Relaxed structures from a DFT study of Al(N(CH3)2) adsorbed on Al-terminated θ-CuAl2(001)

They can include metastable forms and reference structures, such as a clean host or a free molecule. Learned potentials proposed many of the starting structures, and made any amorphous part.

A slab (Al65C2Cu24H6N), relaxed in rev-vdW-DF2 with the first 48 atoms held:
98
Lattice="12.0884 0 0 0 12.0884 0 0 0 25" pbc="T T F"
Al 3.979 0.957 6
Al 10.023 0.957 6
Al 0.957 2.065 6
Al 7.001 2.065 6
Al 5.088 3.979 6
Al 11.132 3.979 6
Al 2.065 5.088 6
Al 8.11 5.088 6
Al 3.979 7.001 6
Al 10.023 7.001 6
Al 0.957 8.11 6
Al 7.001 8.11 6
Al 5.088 10.023 6
Al 11.132 10.023 6
Al 2.065 11.132 6
Al 8.11 11.132 6
Cu 0 0 7.218
Cu 6.044 0 7.218
Cu 3.022 3.022 7.218
Cu 9.066 3.022 7.218
Cu 0 6.044 7.218
Cu 6.044 6.044 7.218
Cu 3.022 9.066 7.218
Cu 9.066 9.066 7.218
Al 2.065 0.957 8.435
Al 8.11 0.957 8.435
Al 5.088 2.065 8.435
Al 11.132 2.065 8.435
Al 0.957 3.979 8.435
Al 7.001 3.979 8.435
Al 3.979 5.088 8.435
Al 10.023 5.088 8.435
Al 2.065 7.001 8.435
Al 8.11 7.001 8.435
Al 5.088 8.11 8.435
Al 11.132 8.11 8.435
Al 0.957 10.023 8.435
Al 7.001 10.023 8.435
Al 3.979 11.132 8.435
Al 10.023 11.132 8.435
Cu 0 0 9.653
Cu 6.044 0 9.653
Cu 3.022 3.022 9.653
Cu 9.066 3.022 9.653
Cu 0 6.044 9.653
Cu 6.044 6.044 9.653
Cu 3.022 9.066 9.653
Cu 9.066 9.066 9.653
Al 9.99 0.951 10.793
Al 0.948 2.074 10.81
Al 5.11 3.953 10.79
Al 11.141 3.973 10.828
Al 2.072 5.1 10.821
Al 8.115 5.112 10.806
Al 3.969 6.991 10.816
Al 10.007 7.011 10.832
Al 0.963 8.124 10.819
Al 6.999 8.127 10.773
Al 5.107 10.024 10.813
Al 11.153 10.015 10.808
Al 2.101 11.153 10.792
Al 4.016 0.946 10.879
Al 6.997 2.046 10.861
Al 8.096 11.125 10.864
Cu 0.023 0.005 12.099
Cu 3.011 3.015 12.131
Cu 9.067 3.068 12.122
Cu 6.039 6.036 12.099
Cu 12.083 6.05 12.136
Cu 3.06 9.077 12.13
Cu 6.1 12.037 12.129
Cu 9.081 9.106 12.155
Al 5.218 8.189 12.994
Al 9.995 11.256 13.012
Al 2.105 0.89 13.071
Al 11.121 2.061 13.111
Al 0.89 3.922 13.092
Al 6.94 3.95 13.061
Al 3.963 5.099 13.104
Al 9.929 5.211 13.082
Al 2.115 6.963 13.099
Al 8.05 7.066 13.145
Al 11.224 8.191 13.085
Al 1.001 10.044 13.117
Al 4.003 11.138 13.233
Al 8.151 1.092 13.263
Al 5.037 2.127 13.267
Al 7.111 9.976 13.415
Al 6.107 0.166 14.71
N 6.95 10.55 15.35
H 5.064 9.591 15.638
H 8.893 11.381 15.618
C 8.206 10.689 16.123
C 6.029 9.707 16.151
H 8.703 9.708 16.227
H 6.459 8.703 16.312
H 5.848 10.175 17.134
H 7.996 11.082 17.133

A slab (Al65C2Cu24H6N), relaxed in rev-vdW-DF2 with the first 48 atoms held:
98
Lattice="12.0884 0 0 0 12.0884 0 0 0 25" pbc="T T F"
Al 3.979 0.957 6
Al 10.023 0.957 6
Al 0.957 2.065 6
Al 7.001 2.065 6
Al 5.088 3.979 6
Al 11.132 3.979 6
Al 2.065 5.088 6
Al 8.11 5.088 6
Al 3.979 7.001 6
Al 10.023 7.001 6
Al 0.957 8.11 6
Al 7.001 8.11 6
Al 5.088 10.023 6
Al 11.132 10.023 6
Al 2.065 11.132 6
Al 8.11 11.132 6
Cu 0 0 7.218
Cu 6.044 0 7.218
Cu 3.022 3.022 7.218
Cu 9.066 3.022 7.218
Cu 0 6.044 7.218
Cu 6.044 6.044 7.218
Cu 3.022 9.066 7.218
Cu 9.066 9.066 7.218
Al 2.065 0.957 8.435
Al 8.11 0.957 8.435
Al 5.088 2.065 8.435
Al 11.132 2.065 8.435
Al 0.957 3.979 8.435
Al 7.001 3.979 8.435
Al 3.979 5.088 8.435
Al 10.023 5.088 8.435
Al 2.065 7.001 8.435
Al 8.11 7.001 8.435
Al 5.088 8.11 8.435
Al 11.132 8.11 8.435
Al 0.957 10.023 8.435
Al 7.001 10.023 8.435
Al 3.979 11.132 8.435
Al 10.023 11.132 8.435
Cu 0 0 9.653
Cu 6.044 0 9.653
Cu 3.022 3.022 9.653
Cu 9.066 3.022 9.653
Cu 0 6.044 9.653
Cu 6.044 6.044 9.653
Cu 3.022 9.066 9.653
Cu 9.066 9.066 9.653
Al 3.96 0.938 10.784
Al 7.042 2.019 10.835
Al 0.927 2.07 10.809
Al 5.12 3.933 10.802
Al 11.136 3.949 10.809
Al 2.07 5.092 10.828
Al 8.125 5.087 10.799
Al 3.956 6.978 10.811
Al 10.004 6.982 10.784
Al 0.911 8.142 10.801
Al 6.99 8.119 10.825
Al 5.096 10.013 10.825
Al 11.085 10.064 10.835
Al 2.065 11.148 10.799
Al 10.02 0.954 10.923
Al 8.145 11.167 10.862
Cu 3.002 3.032 12.109
Cu 0.01 6.024 12.109
Cu 6.037 6.036 12.112
Cu 3.014 9.059 12.113
Cu 9.051 9.058 12.12
Cu 6.037 12.074 12.121
Cu 12.048 0.008 12.163
Cu 9.073 2.982 12.163
Al 2.075 0.947 13.09
Al 5.002 2.072 13.101
Al 0.847 3.869 13.055
Al 6.935 3.988 13.075
Al 3.943 5.119 13.095
Al 10.014 5.096 13.089
Al 8.137 6.941 13.099
Al 2.097 6.966 13.095
Al 11.137 8.024 13.101
Al 5.094 8.116 13.105
Al 0.965 9.957 13.074
Al 6.942 9.964 13.101
Al 3.919 11.159 13.099
Al 11.092 2.028 13.394
Al 7.591 1.358 13.477
Al 10.422 10.613 13.475
Al 9.333 0.264 14.993
N 10.699 1.635 15.341
H 0.192 0.227 15.558
H 9.282 3.209 15.556
C 11.894 1.127 16.057
H 0.602 1.893 16.071
C 10.186 2.829 16.054
H 10.947 3.63 16.066
H 11.638 0.873 17.1
H 9.933 2.576 17.098

A slab (Al65C2Cu24H6N), relaxed in rev-vdW-DF2 with the first 48 atoms held:
98
Lattice="12.0884 0 0 0 12.0884 0 0 0 25" pbc="T T F"
Al 3.979 0.957 6
Al 10.023 0.957 6
Al 0.957 2.065 6
Al 7.001 2.065 6
Al 5.088 3.979 6
Al 11.132 3.979 6
Al 2.065 5.088 6
Al 8.11 5.088 6
Al 3.979 7.001 6
Al 10.023 7.001 6
Al 0.957 8.11 6
Al 7.001 8.11 6
Al 5.088 10.023 6
Al 11.132 10.023 6
Al 2.065 11.132 6
Al 8.11 11.132 6
Cu 0 0 7.218
Cu 6.044 0 7.218
Cu 3.022 3.022 7.218
Cu 9.066 3.022 7.218
Cu 0 6.044 7.218
Cu 6.044 6.044 7.218
Cu 3.022 9.066 7.218
Cu 9.066 9.066 7.218
Al 2.065 0.957 8.435
Al 8.11 0.957 8.435
Al 5.088 2.065 8.435
Al 11.132 2.065 8.435
Al 0.957 3.979 8.435
Al 7.001 3.979 8.435
Al 3.979 5.088 8.435
Al 10.023 5.088 8.435
Al 2.065 7.001 8.435
Al 8.11 7.001 8.435
Al 5.088 8.11 8.435
Al 11.132 8.11 8.435
Al 0.957 10.023 8.435
Al 7.001 10.023 8.435
Al 3.979 11.132 8.435
Al 10.023 11.132 8.435
Cu 0 0 9.653
Cu 6.044 0 9.653
Cu 3.022 3.022 9.653
Cu 9.066 3.022 9.653
Cu 0 6.044 9.653
Cu 6.044 6.044 9.653
Cu 3.022 9.066 9.653
Cu 9.066 9.066 9.653
Al 3.956 0.934 10.811
Al 10.005 0.938 10.784
Al 0.911 2.098 10.802
Al 6.99 2.074 10.825
Al 5.096 3.968 10.825
Al 11.085 4.019 10.836
Al 2.065 5.104 10.799
Al 3.96 6.982 10.784
Al 0.926 8.114 10.809
Al 7.041 8.063 10.835
Al 5.119 9.977 10.802
Al 11.136 9.993 10.809
Al 2.07 11.136 10.828
Al 8.126 11.131 10.799
Al 8.145 5.123 10.862
Al 10.019 6.997 10.921
Cu 3.014 3.014 12.112
Cu 9.051 3.014 12.122
Cu 6.035 6.029 12.121
Cu 3.001 9.077 12.109
Cu 0.01 12.068 12.109
Cu 6.036 12.08 12.112
Cu 12.048 6.051 12.162
Cu 9.072 9.026 12.162
Al 2.096 0.922 13.095
Al 8.137 0.895 13.098
Al 11.139 1.979 13.102
Al 5.093 2.071 13.106
Al 0.968 3.914 13.075
Al 6.94 3.918 13.099
Al 3.917 5.115 13.099
Al 2.073 6.993 13.09
Al 5.001 8.116 13.102
Al 0.848 9.915 13.055
Al 6.935 10.034 13.075
Al 10.015 11.139 13.09
Al 3.944 11.163 13.096
Al 11.093 8.072 13.389
Al 10.427 4.566 13.48
Al 7.588 7.404 13.479
Al 9.332 6.311 14.99
N 10.699 7.678 15.337
H 0.188 6.266 15.554
H 9.283 9.252 15.552
C 10.188 8.874 16.049
C 11.895 7.171 16.05
H 0.606 7.934 16.058
H 10.949 9.675 16.055
H 11.643 6.919 17.096
H 9.937 8.623 17.094

A slab (Al65C2Cu24H6N), relaxed in rev-vdW-DF2 with the first 48 atoms held:
98
Lattice="12.0884 0 0 0 12.0884 0 0 0 25" pbc="T T F"
Al 3.979 0.957 6
Al 10.023 0.957 6
Al 0.957 2.065 6
Al 7.001 2.065 6
Al 5.088 3.979 6
Al 11.132 3.979 6
Al 2.065 5.088 6
Al 8.11 5.088 6
Al 3.979 7.001 6
Al 10.023 7.001 6
Al 0.957 8.11 6
Al 7.001 8.11 6
Al 5.088 10.023 6
Al 11.132 10.023 6
Al 2.065 11.132 6
Al 8.11 11.132 6
Cu 0 0 7.218
Cu 6.044 0 7.218
Cu 3.022 3.022 7.218
Cu 9.066 3.022 7.218
Cu 0 6.044 7.218
Cu 6.044 6.044 7.218
Cu 3.022 9.066 7.218
Cu 9.066 9.066 7.218
Al 2.065 0.957 8.435
Al 8.11 0.957 8.435
Al 5.088 2.065 8.435
Al 11.132 2.065 8.435
Al 0.957 3.979 8.435
Al 7.001 3.979 8.435
Al 3.979 5.088 8.435
Al 10.023 5.088 8.435
Al 2.065 7.001 8.435
Al 8.11 7.001 8.435
Al 5.088 8.11 8.435
Al 11.132 8.11 8.435
Al 0.957 10.023 8.435
Al 7.001 10.023 8.435
Al 3.979 11.132 8.435
Al 10.023 11.132 8.435
Cu 0 0 9.653
Cu 6.044 0 9.653
Cu 3.022 3.022 9.653
Cu 9.066 3.022 9.653
Cu 0 6.044 9.653
Cu 6.044 6.044 9.653
Cu 3.022 9.066 9.653
Cu 9.066 9.066 9.653
Al 10.008 0.937 10.808
Al 3.993 0.974 10.821
Al 0.936 2.088 10.795
Al 6.966 2.089 10.793
Al 11.136 3.971 10.811
Al 2.081 5.093 10.836
Al 8.09 5.073 10.837
Al 3.963 6.973 10.825
Al 9.988 6.975 10.808
Al 0.955 8.106 10.815
Al 6.984 8.104 10.812
Al 5.104 10.004 10.807
Al 11.146 9.998 10.814
Al 8.111 11.136 10.823
Al 2.093 11.151 10.8
Al 5.079 3.975 10.886
Cu 6.037 0.015 12.143
Cu 9.081 3.008 12.106
Cu 6.018 6.009 12.113
Cu 12.057 6.043 12.112
Cu 3.029 9.054 12.116
Cu 9.057 9.051 12.124
Cu 12.076 12.072 12.115
Cu 3.029 3.023 12.152
Al 2.073 0.892 13.026
Al 8.149 0.928 13.073
Al 11.17 2.083 13.093
Al 6.981 3.82 13.086
Al 0.91 3.962 13.098
Al 9.961 5.121 13.093
Al 2.053 6.983 13.1
Al 8.088 6.964 13.124
Al 5.112 8.096 13.115
Al 11.156 8.139 13.091
Al 0.934 9.983 13.09
Al 6.958 9.97 13.093
Al 3.948 11.121 13.079
Al 9.982 11.148 13.098
Al 3.906 5.14 13.298
Al 4.859 1.821 13.386
Al 5.357 3.956 15.14
N 4.781 2.036 15.367
H 2.724 2.546 15.522
H 6.766 1.313 15.631
C 3.474 1.938 16.05
H 5.485 0.14 16.054
H 3.121 0.892 16.078
C 5.77 1.207 16.089
H 5.842 1.517 17.146
H 3.556 2.308 17.088
